Relaxed point defects in MgC2 (P42/mnm)

Each is one defect in a periodic cell, named by the atoms that it adds and removes. Nearby atoms may have rearranged, and its site needn't be the most stable one. Unless it was free, the lattice is the bulk crystal's, which may come from another functional.

Ga in place of one C atom (C39GaMg20, charge +1), relaxed in r2SCAN:
60
Lattice="0 0 -9.8691 3.9362 7.8724 -4.9345 7.8724 -3.9362 -4.9345" pbc="T T T"
Mg 9.707 1.921 -17.334
Mg 8.267 -0.304 -14.931
C 6.419 6.503 -14.865
C 9.412 1.588 -14.783
C 6.244 2.478 -14.77
C 10.296 2.473 -14.783
Mg 8.068 3.655 -14.831
C 5.57 5.584 -14.8
C 7.49 -3.366 -12.401
C 3.621 4.559 -12.375
C 4.45 7.575 -12.38
Mg 5.768 -2.046 -12.334
C 8.349 -0.428 -12.347
C 7.444 0.434 -12.322
C 3.635 0.614 -12.345
Mg 9.549 1.738 -12.299
Mg 5.885 1.94 -12.298
C 8.237 3.493 -12.334
C 4.462 3.636 -12.296
C 7.396 4.415 -12.284
Mg 5.82 5.907 -12.285
C 4.434 -0.345 -12.238
Ga 2.154 0.505 -10.766
C 2.104 2.22 -10.005
Mg 8.116 -0.223 -9.885
C 9.364 1.538 -9.91
C 5.525 -2.502 -9.815
C 6.436 -1.645 -9.834
C 5.533 1.506 -9.795
C 6.266 2.514 -9.816
C 10.091 2.547 -9.827
Mg 3.957 3.582 -9.819
Mg 7.769 4.05 -9.797
C 5.326 5.45 -9.805
C 6.152 6.397 -9.787
Mg 4.515 -0.361 -9.678
Mg 1.937 1.912 -7.812
C 8.438 -0.122 -7.499
Mg 5.611 -2.289 -7.354
C 4.336 -0.509 -7.4
C 3.525 0.442 -7.364
C 7.391 0.543 -7.383
C 4.336 3.531 -7.366
C 8.373 3.655 -7.371
C 7.438 4.482 -7.398
Mg 5.607 5.655 -7.441
C 7.411 -3.527 -7.307
Mg 5.652 1.778 -7.309
C 3.498 4.457 -7.348
C 6.382 -1.492 -4.981
Mg 0.072 0.014 -4.993
C 5.395 -2.263 -4.945
Mg 3.646 0.221 -4.897
C 1.566 1.583 -4.9
C 5.321 1.635 -4.913
Mg 4.143 3.869 -4.924
Mg 7.37 -3.591 -4.818
C 2.436 2.477 -4.827
Mg 2.33 2.58 -2.473
C 0.641 -0.139 -2.155

Ga in place of one C atom (C39GaMg20, charge +3), loosely relaxed in r2SCAN:
60
Lattice="0 0 -9.8691 3.9362 7.8724 -4.9345 7.8724 -3.9362 -4.9345" pbc="T T T"
Mg 9.68 1.858 -17.21
Ga 8.446 -1.911 -15.667
C 9.693 0.289 -14.863
C 5.516 5.543 -14.861
C 9.422 1.55 -14.845
C 6.315 2.45 -14.792
Mg 8.255 3.46 -14.818
C 6.375 6.45 -14.828
Mg 7.379 0.462 -14.571
Mg 4.039 7.192 -14.488
C 3.579 0.521 -12.353
Mg 9.672 1.765 -12.401
C 4.496 3.678 -12.351
C 3.549 4.49 -12.429
C 7.353 -3.58 -12.312
Mg 5.727 -2.159 -12.288
C 4.359 -0.456 -12.33
C 8.227 -0.431 -12.301
C 7.393 0.501 -12.319
C 8.382 3.52 -12.348
C 7.512 4.416 -12.272
Mg 6.099 6.084 -12.256
C 4.384 7.436 -12.301
Mg 6.089 2.231 -12.226
Mg 7.849 -0.206 -9.913
Mg 4.183 -0.127 -9.877
C 5.468 1.608 -9.871
C 6.334 2.508 -9.857
C 2.123 2.895 -9.936
C 5.592 -2.685 -9.813
C 6.212 -1.602 -9.801
C 9.162 1.46 -9.841
C 10.054 2.327 -9.802
Mg 4.229 3.733 -9.844
Mg 8.088 3.805 -9.827
C 5.381 5.578 -9.825
C 6.21 6.514 -9.827
C 3.869 7.652 -7.751
Mg 2.178 2.326 -7.657
C 3.439 0.546 -7.497
Mg 6.127 2.203 -7.472
Mg 5.593 -2.104 -7.447
C 8.111 -0.619 -7.372
C 4.247 -0.404 -7.406
C 7.463 0.452 -7.396
C 8.257 3.529 -7.367
C 4.429 3.556 -7.416
C 3.504 4.394 -7.369
C 7.429 4.465 -7.433
Mg 6.098 6.194 -7.421
C 5.569 -2.368 -4.96
C 6.587 -1.646 -5.018
Mg 0.172 -0.065 -5.029
Mg 3.629 0.328 -5.013
C 5.36 1.645 -4.975
Mg 4.125 3.887 -5.038
C 1.519 1.652 -4.932
C 2.422 2.518 -4.921
Mg 2.543 2.422 -2.621
C 0.335 0.274 -1.746

Ga in place of one C atom (C39GaMg20, atomic moments summing to 0.5 μB), loosely relaxed in r2SCAN:
60
Lattice="0 0 -9.8691 3.9362 7.8724 -4.9345 7.8724 -3.9362 -4.9345" pbc="T T T"
Mg 9.691 1.919 -17.3
Mg 8.262 -0.297 -14.915
C 6.463 6.496 -14.861
C 9.392 1.61 -14.792
C 6.271 2.427 -14.776
C 10.279 2.494 -14.789
Mg 8.015 3.719 -14.806
C 5.617 5.553 -14.826
C 7.491 -3.361 -12.414
C 3.599 4.543 -12.369
Mg 5.817 5.899 -12.361
C 4.458 7.585 -12.401
Mg 5.746 -2.068 -12.336
C 8.361 -0.414 -12.335
C 7.463 0.457 -12.321
C 3.603 0.586 -12.296
Mg 9.579 1.771 -12.305
Mg 5.823 1.875 -12.314
C 8.276 3.526 -12.319
C 4.453 3.627 -12.325
C 7.432 4.447 -12.291
C 4.446 -0.347 -12.24
Ga 2.09 0.538 -10.711
C 2.111 2.265 -10.002
Mg 8.146 -0.25 -9.892
C 9.325 1.551 -9.899
C 5.533 -2.49 -9.832
C 6.453 -1.641 -9.843
C 5.506 1.512 -9.815
C 6.251 2.512 -9.837
C 10.04 2.567 -9.812
Mg 3.935 3.607 -9.81
Mg 7.817 3.987 -9.811
C 5.31 5.45 -9.821
C 6.136 6.395 -9.817
Mg 4.505 -0.376 -9.708
Mg 1.942 1.929 -7.825
C 8.425 -0.142 -7.503
Mg 5.672 -2.234 -7.357
C 4.374 -0.466 -7.402
C 3.538 0.463 -7.353
C 7.407 0.567 -7.379
C 4.339 3.526 -7.359
C 8.366 3.652 -7.358
C 7.427 4.477 -7.406
Mg 5.601 5.668 -7.409
C 7.429 -3.483 -7.293
Mg 5.656 1.779 -7.328
C 3.483 4.437 -7.337
C 6.364 -1.481 -4.969
Mg 7.355 -3.597 -4.851
C 5.382 -2.261 -4.932
Mg 0.091 0.004 -4.92
Mg 3.66 0.19 -4.873
C 1.589 1.591 -4.888
C 5.327 1.607 -4.911
Mg 4.221 3.845 -4.929
C 2.465 2.481 -4.83
Mg 2.31 2.551 -2.45
C 0.571 -0.276 -2.186

Ga in place of one C atom (C39GaMg20, charge +2, atomic moments summing to 0.4 μB), loosely relaxed in r2SCAN:
60
Lattice="0 0 -9.8691 3.9362 7.8724 -4.9345 7.8724 -3.9362 -4.9345" pbc="T T T"
Mg 9.6 1.755 -17.206
Ga 8.397 -1.874 -15.66
C 9.675 0.318 -14.822
C 9.414 1.586 -14.815
C 6.294 2.514 -14.771
Mg 8.245 3.486 -14.828
C 5.527 5.54 -14.847
C 6.377 6.457 -14.832
Mg 7.349 0.506 -14.602
Mg 4.04 7.197 -14.489
Mg 5.725 -2.138 -12.374
C 3.544 0.522 -12.356
Mg 9.689 1.777 -12.415
C 3.534 4.477 -12.411
C 7.378 -3.534 -12.335
C 4.342 -0.441 -12.345
C 8.221 -0.415 -12.28
C 7.393 0.52 -12.335
C 8.378 3.526 -12.323
C 4.479 3.663 -12.345
C 7.499 4.414 -12.267
Mg 6.095 6.091 -12.251
C 4.395 7.464 -12.306
Mg 6.097 2.249 -12.222
Mg 7.925 -0.284 -9.908
Mg 4.199 -0.137 -9.889
C 9.177 1.417 -9.852
C 5.45 1.631 -9.868
C 2.082 2.925 -9.884
C 5.569 -2.652 -9.813
C 6.22 -1.588 -9.797
C 10.105 2.244 -9.793
C 6.34 2.509 -9.847
Mg 4.204 3.739 -9.843
Mg 8.165 3.737 -9.818
C 5.345 5.601 -9.818
C 6.216 6.499 -9.827
C 3.859 7.707 -7.756
Mg 2.167 2.319 -7.628
C 3.457 0.543 -7.507
Mg 6.097 2.147 -7.452
Mg 5.601 -2.132 -7.41
C 8.269 -0.545 -7.435
C 4.255 -0.417 -7.41
C 8.262 3.503 -7.385
C 4.444 3.556 -7.411
C 3.521 4.397 -7.372
C 7.436 4.445 -7.428
Mg 6.065 6.162 -7.414
C 7.453 0.417 -7.337
C 6.502 -1.533 -5.056
C 5.582 -2.399 -4.964
Mg 0.161 -0.07 -5.022
Mg 3.713 0.258 -5.005
C 1.545 1.624 -4.989
C 5.365 1.675 -4.974
C 2.462 2.475 -4.969
Mg 4.136 3.886 -5.028
Mg 2.492 2.418 -2.672
C 0.3 0.263 -1.702

Cu in place of one C atom (C39CuMg20, charge -1), loosely relaxed in r2SCAN:
60
Lattice="0 0 -9.8691 3.9362 7.8724 -4.9345 7.8724 -3.9362 -4.9345" pbc="T T T"
Mg 9.948 2.135 -17.289
Mg 8.271 -0.248 -14.807
C 9.307 1.672 -14.801
C 6.265 2.378 -14.798
C 10.226 2.517 -14.802
Mg 7.964 3.761 -14.793
C 5.571 5.447 -14.8
C 5.956 6.642 -14.804
C 7.314 -3.504 -12.374
Mg 6.129 -1.695 -12.374
C 3.4 0.339 -12.36
C 4.333 3.485 -12.351
C 3.462 4.379 -12.381
Mg 5.909 6.01 -12.361
C 4.339 -0.489 -12.306
C 8.252 -0.471 -12.253
C 7.383 0.425 -12.326
Mg 6.06 2.132 -12.325
Mg 9.936 2.121 -12.319
C 8.208 3.47 -12.338
C 7.333 4.361 -12.346
C 4.214 7.383 -12.303
C 5.41 -2.388 -9.871
C 6.374 -1.592 -9.872
Mg 4.394 -0.268 -9.88
Mg 8.176 -0.278 -9.871
Cu 2.108 0.617 -9.874
C 5.563 1.519 -9.877
C 9.368 1.542 -9.875
C 2.11 2.425 -9.876
C 6.314 2.515 -9.859
C 10.062 2.578 -9.866
Mg 3.915 3.622 -9.868
Mg 7.893 3.983 -9.869
C 5.32 5.397 -9.871
C 6.167 6.32 -9.864
Mg 4.068 7.756 -9.868
Mg 2.148 2.183 -7.671
C 8.256 -0.465 -7.487
C 7.309 -3.505 -7.377
Mg 6.12 -1.694 -7.376
C 4.323 -0.495 -7.435
C 3.386 0.336 -7.387
C 7.389 0.432 -7.417
Mg 6.075 2.15 -7.411
C 4.343 3.489 -7.374
C 8.219 3.481 -7.388
C 3.461 4.371 -7.356
C 7.338 4.367 -7.386
Mg 5.897 6 -7.373
C 4.213 7.384 -7.426
Mg 7.512 -3.639 -4.939
C 5.434 -2.273 -4.948
C 6.41 -1.49 -4.939
Mg 3.701 0.103 -4.936
C 1.56 1.52 -4.94
C 5.343 1.538 -4.944
C 2.445 2.4 -4.926
Mg 4.204 3.72 -4.928
Mg 2.152 2.182 -2.205

Cu in place of one C atom (C39CuMg20, charge +1, atomic moments summing to 1.1 μB), loosely relaxed in r2SCAN:
60
Lattice="0 0 -9.8691 3.9362 7.8724 -4.9345 7.8724 -3.9362 -4.9345" pbc="T T T"
Mg 9.738 1.893 -17.248
C 5.438 5.525 -14.855
C 9.335 1.731 -14.753
C 6.305 2.406 -14.753
C 10.317 2.499 -14.812
Mg 7.981 3.816 -14.781
C 6.305 6.424 -14.837
Mg 4.163 7.596 -14.749
Mg 7.644 0.395 -14.631
C 7.537 -3.426 -12.403
Mg 5.853 5.825 -12.36
C 4.515 7.532 -12.385
Mg 5.736 -2.221 -12.334
C 4.443 -0.47 -12.316
C 8.362 -0.38 -12.342
C 3.668 0.509 -12.349
C 7.479 0.502 -12.298
Mg 5.746 1.808 -12.276
Mg 9.743 1.867 -12.308
C 4.42 3.541 -12.319
C 8.438 3.602 -12.26
C 7.515 4.44 -12.311
C 3.567 4.456 -12.303
C 2.082 2.296 -9.962
Mg 4.138 -0.183 -9.888
Mg 8.043 -0.177 -9.852
C 9.437 1.481 -9.868
C 5.435 1.561 -9.868
C 6.29 2.472 -9.858
C 5.39 5.364 -9.859
C 6.253 6.272 -9.897
Mg 4.198 7.683 -9.883
C 5.448 -2.388 -9.846
C 6.365 -1.541 -9.799
C 10.323 2.36 -9.838
Mg 3.943 3.631 -9.81
Mg 7.724 4.104 -9.816
Mg 1.981 1.982 -7.583
C 3.545 0.465 -7.464
Mg 5.755 -2.169 -7.399
C 4.416 -0.429 -7.385
C 8.493 -0.268 -7.385
C 7.516 0.519 -7.378
Mg 5.731 1.752 -7.418
C 4.358 3.441 -7.368
C 8.352 3.572 -7.385
C 3.471 4.32 -7.402
C 7.395 4.373 -7.386
Mg 5.604 5.607 -7.444
C 4.289 7.346 -7.434
C 7.79 -3.324 -7.146
Cu 8.244 -1.82 -5.91
C 6.436 -1.596 -5.067
C 5.385 -2.249 -4.874
Mg 3.968 -0.128 -4.934
C 1.58 1.509 -4.945
C 5.468 1.478 -4.94
C 2.407 2.443 -4.918
Mg 3.803 4.089 -4.946
Mg 2.339 2.217 -2.58

Cu in place of one C atom (C39CuMg20, charge +3), loosely relaxed in r2SCAN:
60
Lattice="0 0 -9.8691 3.9362 7.8724 -4.9345 7.8724 -3.9362 -4.9345" pbc="T T T"
Mg 9.489 1.746 -17.3
C 9.427 1.371 -14.866
C 10.21 2.346 -14.897
C 6.385 6.319 -14.865
Mg 7.623 0.137 -14.84
C 6.371 2.372 -14.767
Mg 11.737 3.931 -14.814
C 5.452 5.489 -14.758
Mg 7.625 4.089 -14.738
C 8.34 -0.362 -12.474
C 7.51 -3.402 -12.372
Mg 5.677 -2.246 -12.424
Mg 9.575 1.81 -12.404
C 4.288 3.526 -12.362
C 4.482 -0.391 -12.328
C 7.446 0.491 -12.269
Mg 5.851 2.017 -12.288
C 8.282 3.547 -12.328
C 3.338 4.341 -12.329
C 7.402 4.433 -12.284
Mg 6.146 6.205 -12.328
C 3.652 0.532 -12.132
Cu 2.199 0.658 -10.459
Mg 4.395 -0.548 -10.051
Mg 8.08 -0.303 -9.957
C 6.375 -1.653 -9.875
C 9.312 1.433 -9.907
C 5.76 2.568 -9.863
Mg 7.483 4.058 -9.895
Mg 3.822 4.345 -9.941
C 5.396 5.755 -9.858
C 5.47 -2.517 -9.845
C 10.156 2.344 -9.824
C 6.422 6.461 -9.785
Mg 11.448 3.981 -9.657
C 4.686 2.021 -9.496
C 3.512 1.33 -9.054
C 3.895 0.421 -8.041
C 7.756 -3.74 -7.565
C 8.249 -0.389 -7.474
C 0.713 -0.101 -7.479
C 7.37 0.503 -7.485
Mg 5.785 -2.253 -7.368
Mg 1.953 2.004 -7.428
C 8.203 3.543 -7.424
C 7.343 4.456 -7.426
C 3.54 4.603 -7.43
Mg 5.638 5.88 -7.387
C 4.324 -0.479 -7.271
Mg 6.03 2.237 -7.282
C 4.4 3.71 -7.261
C 2.418 2.415 -5.066
C 5.417 -2.525 -4.954
C 6.373 -1.711 -4.974
Mg 4.286 -0.28 -4.973
C 1.534 1.527 -5.007
C 5.606 1.389 -4.924
Mg 3.704 4.202 -4.925
Mg 2.132 2.198 -2.749
C 0.706 0.441 -1.714

Cu in place of one C atom (C39CuMg20, atomic moments summing to 0.5 μB), loosely relaxed in r2SCAN:
60
Lattice="0 0 -9.8691 3.9362 7.8724 -4.9345 7.8724 -3.9362 -4.9345" pbc="T T T"
Mg 9.787 1.916 -17.29
C 5.5 5.492 -14.877
C 9.373 1.634 -14.764
C 10.341 2.422 -14.817
Mg 8.009 3.807 -14.787
C 6.31 6.443 -14.816
C 6.346 2.376 -14.737
Mg 4.259 7.673 -14.746
Mg 7.647 0.358 -14.632
C 7.491 -3.458 -12.389
C 8.354 -0.425 -12.351
C 4.473 7.505 -12.359
Mg 5.722 -2.193 -12.297
C 4.44 -0.449 -12.285
C 3.677 0.539 -12.331
C 7.492 0.477 -12.285
Mg 9.858 1.933 -12.311
C 4.475 3.562 -12.339
C 8.464 3.605 -12.286
C 7.535 4.438 -12.307
C 3.63 4.482 -12.342
Mg 5.896 5.862 -12.32
Mg 5.758 1.784 -12.231
C 2.086 2.047 -9.981
Mg 8.129 -0.201 -9.856
Mg 3.595 0.386 -9.871
C 9.533 1.486 -9.899
C 6.327 2.456 -9.861
Mg 3.809 3.669 -9.854
C 5.371 5.338 -9.85
C 6.228 6.253 -9.865
C 5.618 -2.528 -9.839
C 6.531 -1.676 -9.79
C 5.392 1.627 -9.833
C 10.415 2.369 -9.847
Mg 7.687 4.155 -9.814
Mg 1.861 1.846 -7.716
C 8.523 -0.197 -7.454
Mg 5.575 5.572 -7.464
Mg 5.767 -2.147 -7.435
C 4.403 -0.451 -7.397
C 3.502 0.416 -7.387
C 7.503 0.531 -7.411
Mg 5.687 1.689 -7.428
C 4.34 3.385 -7.373
C 8.359 3.571 -7.38
C 3.467 4.275 -7.426
C 7.394 4.363 -7.384
C 4.23 7.299 -7.443
C 7.802 -3.337 -7.186
Cu 8.2 -1.828 -5.958
C 6.433 -1.606 -5.091
Mg 3.854 4.064 -4.956
C 5.374 -2.233 -4.856
Mg 0.072 0.008 -4.915
Mg 3.823 -0.001 -4.906
C 1.645 1.485 -4.918
C 5.481 1.474 -4.927
C 2.468 2.42 -4.857
Mg 2.377 2.303 -2.464

Cu in place of one C atom (C39CuMg20, charge +2, atomic moments summing to 0.3 μB), loosely relaxed in r2SCAN:
60
Lattice="0 0 -9.8691 3.9362 7.8724 -4.9345 7.8724 -3.9362 -4.9345" pbc="T T T"
Mg 10.13 2.244 -17.339
C 9.159 -0.057 -15.762
Cu 8.591 -1.963 -15.393
C 9.759 1.079 -15.215
C 5.445 5.383 -14.891
C 10.365 2.095 -14.788
C 6.395 2.291 -14.768
Mg 7.689 4.043 -14.756
C 6.34 6.259 -14.826
Mg 4.227 7.463 -14.699
Mg 7.397 0.163 -14.416
C 3.64 4.476 -12.457
Mg 10.155 2.182 -12.418
C 4.454 3.534 -12.354
C 7.488 -3.549 -12.279
Mg 5.723 -2.271 -12.286
C 4.505 -0.479 -12.345
C 8.332 -0.387 -12.326
C 3.756 0.52 -12.318
C 7.5 0.542 -12.253
Mg 5.781 1.853 -12.257
C 8.599 3.685 -12.345
C 7.564 4.381 -12.294
Mg 5.954 5.817 -12.274
C 4.446 7.386 -12.311
C 6.29 -1.564 -9.921
Mg 4.119 -0.267 -9.907
Mg 7.712 0.096 -9.873
C 5.288 1.608 -9.861
C 9.323 1.58 -9.867
C 10.31 2.347 -9.869
C 6.203 2.463 -9.895
Mg 4.063 3.86 -9.892
Mg 7.82 3.989 -9.861
C 5.424 -2.464 -9.846
C 5.489 5.428 -9.837
C 6.335 6.343 -9.804
Mg 4.113 7.583 -9.749
C 7.232 0.165 -7.686
Mg 5.607 1.599 -7.457
Mg 5.858 -1.897 -7.436
C 4.22 -0.473 -7.397
C 3.346 0.422 -7.422
C 4.292 3.333 -7.426
C 8.39 3.543 -7.366
C 3.511 4.311 -7.435
C 7.399 4.305 -7.403
Mg 5.63 5.594 -7.44
C 4.205 7.441 -7.418
Mg 1.778 1.876 -7.207
C 8.198 0.132 -6.881
C 6.681 -1.92 -5.01
C 5.536 1.387 -4.991
Mg 3.639 4.123 -5.014
C 5.486 -2.299 -4.918
Mg 4.032 -0.186 -4.883
C 1.46 1.497 -4.852
C 2.255 2.464 -4.861
Mg 2.368 2.176 -2.595
C 0.632 0.651 -1.939

Co in place of one C atom (C39CoMg20, charge -1, atomic moments summing to 1.5 μB), loosely relaxed in r2SCAN:
60
Lattice="0 0 -9.8691 3.9362 7.8724 -4.9345 7.8724 -3.9362 -4.9345" pbc="T T T"
Mg 9.634 1.875 -17.326
C 10.366 2.39 -14.925
C 5.455 5.536 -14.864
C 6.47 2.265 -14.777
Mg 8.151 3.692 -14.778
C 6.249 6.5 -14.795
C 9.448 1.572 -14.705
Mg 4.148 7.684 -14.649
Mg 7.856 0.149 -14.53
C 3.642 0.444 -12.356
C 4.32 3.5 -12.387
C 3.406 4.35 -12.367
Mg 6.231 6.164 -12.376
C 7.525 -3.5 -12.345
Mg 5.808 -2.167 -12.285
C 8.228 -0.476 -12.273
C 7.328 0.39 -12.259
Mg 5.655 1.758 -12.337
Mg 10.074 2.089 -12.342
C 8.521 3.633 -12.325
C 7.62 4.495 -12.327
C 4.565 7.534 -12.336
C 4.425 -0.519 -12.228
C 9.416 1.542 -9.958
C 2.012 2.168 -9.954
Mg 7.646 0.243 -9.866
Mg 3.503 0.503 -9.944
C 5.416 1.638 -9.9
C 6.338 2.484 -9.901
Mg 3.583 3.845 -9.901
C 5.335 5.325 -9.895
C 6.232 6.2 -9.935
C 5.698 -2.584 -9.817
C 10.354 2.357 -9.829
Mg 7.7 4.205 -9.836
C 6.479 -1.611 -9.743
C 7.713 0.66 -7.614
Mg 1.929 1.986 -7.626
C 4.087 7.242 -7.591
Mg 5.56 5.633 -7.465
Mg 5.933 -2.019 -7.41
C 4.466 -0.388 -7.364
C 3.561 0.474 -7.445
Mg 5.899 1.836 -7.405
C 4.397 3.398 -7.354
C 3.476 4.238 -7.422
C 7.342 4.391 -7.386
C 8.339 3.641 -7.347
C 8.094 -3.422 -7.052
C 7.982 -0.424 -7.019
Co 8.237 -1.932 -5.972
C 6.568 -2.005 -5.113
Mg 4.006 -0.199 -4.86
Mg 0.143 -0.062 -4.934
C 5.619 1.348 -4.915
C 1.676 1.457 -4.911
C 2.461 2.426 -4.917
Mg 3.744 4.145 -4.942
C 5.355 -2.143 -4.769
Mg 2.276 2.109 -2.585

Co in place of one C atom (C39CoMg20, charge +1), loosely relaxed in r2SCAN:
60
Lattice="0 0 -9.8691 3.9362 7.8724 -4.9345 7.8724 -3.9362 -4.9345" pbc="T T T"
Mg 9.594 1.845 -17.285
C 10.355 2.46 -14.881
C 6.375 2.322 -14.789
Mg 8.013 3.786 -14.788
C 5.429 5.516 -14.849
C 6.326 6.386 -14.826
C 9.395 1.676 -14.739
Mg 7.757 0.308 -14.558
Mg 4.162 7.591 -14.641
C 3.69 0.445 -12.353
C 4.327 3.526 -12.376
Mg 6.12 6.046 -12.366
C 7.558 -3.467 -12.337
Mg 5.792 -2.235 -12.344
C 4.476 -0.523 -12.316
C 8.284 -0.416 -12.318
C 7.395 0.46 -12.286
Mg 5.712 1.834 -12.339
Mg 10.029 2.096 -12.344
C 8.507 3.638 -12.303
C 3.38 4.342 -12.342
C 7.561 4.45 -12.32
C 4.563 7.523 -12.341
C 1.941 2.481 -10.064
Mg 4.195 -0.247 -9.919
Mg 7.633 0.265 -9.896
C 5.424 1.569 -9.897
C 9.359 1.579 -9.912
C 6.265 2.495 -9.897
Mg 3.715 3.915 -9.87
C 5.374 5.4 -9.877
C 6.294 6.248 -9.899
Mg 4.223 7.656 -9.875
C 5.498 -2.428 -9.828
C 6.319 -1.486 -9.773
C 10.327 2.36 -9.813
Mg 7.732 4.127 -9.84
C 7.625 0.581 -7.576
C 3.519 0.485 -7.507
C 4.111 7.318 -7.527
Mg 5.827 -2.088 -7.395
C 4.387 -0.409 -7.387
Mg 5.832 1.837 -7.433
C 4.365 3.42 -7.382
C 8.334 3.627 -7.386
C 3.476 4.297 -7.417
C 7.35 4.394 -7.404
Mg 5.571 5.635 -7.431
Mg 1.902 1.965 -7.322
C 8.119 -3.359 -6.977
C 7.968 -0.469 -6.976
Co 8.364 -1.882 -5.889
C 6.643 -2.032 -5.178
C 5.591 1.349 -4.96
C 5.439 -2.215 -4.856
Mg 4.109 -0.279 -4.885
C 1.603 1.487 -4.896
C 2.378 2.464 -4.931
Mg 3.69 4.176 -4.941
Mg 2.338 2.092 -2.664

Co in place of one C atom (C39CoMg20, charge +3), loosely relaxed in r2SCAN:
60
Lattice="0 0 -9.8691 3.9362 7.8724 -4.9345 7.8724 -3.9362 -4.9345" pbc="T T T"
Mg 9.984 2.154 -17.274
C 5.484 5.433 -14.886
C 6.362 6.324 -14.854
C 6.346 2.402 -14.801
C 10.354 2.441 -14.81
Mg 7.952 3.875 -14.799
C 9.403 1.637 -14.719
Mg 7.631 0.448 -14.593
Mg 4.181 7.411 -14.635
C 8.201 -0.509 -12.355
C 3.645 0.409 -12.359
Mg 6.164 6.076 -12.363
C 4.452 7.378 -12.367
C 7.47 -3.586 -12.327
C 4.446 -0.547 -12.331
C 7.313 0.369 -12.323
Mg 5.663 1.794 -12.323
Mg 9.984 2.055 -12.3
C 4.277 3.461 -12.313
C 8.519 3.635 -12.273
C 3.379 4.33 -12.266
C 7.564 4.438 -12.302
Mg 5.979 -2.043 -12.242
C 1.825 2.136 -9.992
Mg 4.189 -0.24 -9.907
Mg 7.56 0.308 -9.899
C 9.347 1.491 -9.892
C 5.419 1.576 -9.919
C 6.261 2.502 -9.927
Mg 3.755 4.135 -9.904
Mg 7.688 4.182 -9.863
C 5.42 5.478 -9.868
C 6.326 6.336 -9.889
Mg 4.209 7.656 -9.898
C 5.516 -2.426 -9.827
C 10.347 2.233 -9.837
C 6.331 -1.479 -9.749
C 3.412 0.485 -7.53
C 7.495 0.496 -7.523
Mg 6.039 2.128 -7.5
C 4.328 3.429 -7.481
C 3.385 4.249 -7.495
C 7.356 4.3 -7.455
Mg 5.662 5.618 -7.46
C 4.155 7.287 -7.453
Mg 5.652 -2.061 -7.436
C 4.281 -0.404 -7.404
C 8.328 3.519 -7.409
Mg 2.011 2.103 -7.237
C 8.071 -0.43 -6.91
Co 8.365 -1.912 -5.889
C 6.703 -2.003 -5.069
C 5.519 1.465 -4.977
C 2.422 2.409 -4.951
C 5.463 -2.148 -4.92
Mg 4.011 -0.113 -4.932
C 1.589 1.48 -4.921
Mg 3.77 4.088 -4.94
Mg 2.37 2.102 -2.746
C 0.432 0.511 -1.957

Co in place of one C atom (C39CoMg20, charge -3), loosely relaxed in r2SCAN:
60
Lattice="0 0 -9.8691 3.9362 7.8724 -4.9345 7.8724 -3.9362 -4.9345" pbc="T T T"
Mg 9.762 1.927 -17.251
Mg 8.25 -0.25 -14.866
C 9.443 1.627 -14.811
C 6.441 6.339 -14.765
C 6.331 2.38 -14.74
Mg 7.995 3.799 -14.715
C 5.634 5.377 -14.713
C 10.316 2.508 -14.634
Mg 4.233 7.202 -14.507
C 3.593 0.51 -12.536
C 8.176 -0.591 -12.426
C 3.609 4.527 -12.371
C 7.444 -3.543 -12.281
Mg 5.975 -1.912 -12.328
C 4.425 -0.409 -12.337
C 7.397 0.385 -12.337
Mg 5.927 1.965 -12.283
C 8.408 3.51 -12.264
C 4.408 3.558 -12.333
C 4.436 7.425 -12.261
Mg 10.282 2.398 -12.226
C 7.424 4.281 -12.214
Mg 5.847 5.749 -12.147
Co 0.956 1.239 -10.8
Mg 3.463 0.46 -10.13
Mg 8.047 -0.189 -10.013
C 2.186 2.322 -10.035
C 6.363 -1.55 -9.86
C 5.337 1.635 -9.915
C 9.26 1.575 -9.937
C 5.496 -2.448 -9.83
C 10.191 2.385 -9.76
C 6.264 2.473 -9.823
Mg 3.861 3.722 -9.769
Mg 7.974 3.868 -9.773
C 5.35 5.418 -9.798
C 6.218 6.322 -9.815
Mg 7.714 -3.627 -9.667
Mg 1.716 1.765 -7.927
C 8.478 -0.096 -7.548
C 3.428 0.451 -7.462
C 7.363 0.477 -7.486
Mg 5.594 1.708 -7.473
Mg 6.177 -1.656 -7.363
C 4.346 -0.394 -7.362
C 4.39 3.523 -7.35
C 7.451 4.437 -7.359
Mg 5.824 5.883 -7.365
C 7.61 -3.268 -7.345
C 8.324 3.545 -7.332
C 3.616 4.504 -7.314
C 4.424 7.534 -6.956
C 6.34 -1.442 -5.015
C 5.406 1.547 -4.988
Mg 4.265 3.675 -4.985
C 5.394 -2.263 -4.882
Mg 4.031 -0.194 -4.913
C 1.492 1.699 -4.939
C 2.424 2.527 -4.929
Mg 2.343 2.385 -2.572
